Relaxed crystal structures

Mg2NbN3 (C2/c), relaxed in r2SCAN:
{"group": "C2/c", "cell": {"a": 5.348, "b": 9.281, "c": 10.232, "beta": 100.18}, "sites": [["Mg", "8f", 0.2439, 0.0809, -0.0006], ["Mg", "4d", 0.25, 0.25, 0.5], ["Mg", "4e", 0, 0.0806, 0.25], ["Nb", "4e", 0, 0.4122, 0.25], ["Nb", "4e", 0, 0.7438, 0.25], ["N", "8f", 0.1346, 0.2578, 0.1332], ["N", "8f", 0.1136, 0.5843, 0.1332], ["N", "8f", 0.1346, 0.9102, 0.1306]]}

MgHgSe2 (Pmn21), relaxed in r2SCAN:
{"group": "Pmn2_1", "cell": {"a": 4.302, "b": 8.539, "c": 6.059}, "sites": [["Mg", "2a", 0, 0.1226, 0], ["Hg", "2a", 0, 0.6327, 0.0049], ["Se", "2a", 0, 0.3695, 0.2437], ["Se", "2a", 0, 0.8861, 0.2655]]}
